Relaxed surfaces of TiGe2O6 (C2)

Miller indices refer to the conventional cell with roughly a = 9.1 Å, b = 5.0 Å, c = 5.8 Å, beta = 89.5°. A slab's termination, or an adsorbate's site, needn't be the most stable one. Unless it was free, the lattice is the bulk crystal's, which may come from another functional.

A (001) slab (6 Ge, 18 O and 3 Ti atoms), relaxed in r2SCAN:
27
Lattice="4.977 0 0 -2.4885 4.7248 0 0 0 30.8564" pbc="T T F"
O 2.301 2.11 8.113
O -0.41 3.75 8.347
O 4.616 0.309 8.357
Ti 2.894 0.554 8.827
Ge 2.911 3.564 8.839
O 2.777 0.747 10.626
O 2.816 3.532 10.594
Ge 3.189 2.143 11.587
O -0.084 2.005 11.946
O 2.406 2.333 13.134
Ge 0.688 2.28 13.487
O 0.122 3.765 14.176
O 0.461 0.997 14.642
Ti -0.968 4.477 15.428
O 2.949 3.233 16.214
O 2.611 0.466 16.68
Ge 3.177 1.95 17.369
O -0.083 1.898 17.722
O 2.405 2.225 18.911
Ge 0.7 2.087 19.269
O 0.288 3.483 20.231
O 0.328 0.698 20.262
Ge 0.422 0.667 22.017
Ti 0.405 3.676 22.03
O 2.079 0.48 22.51
O 2.127 3.921 22.499
O -0.187 2.12 22.743
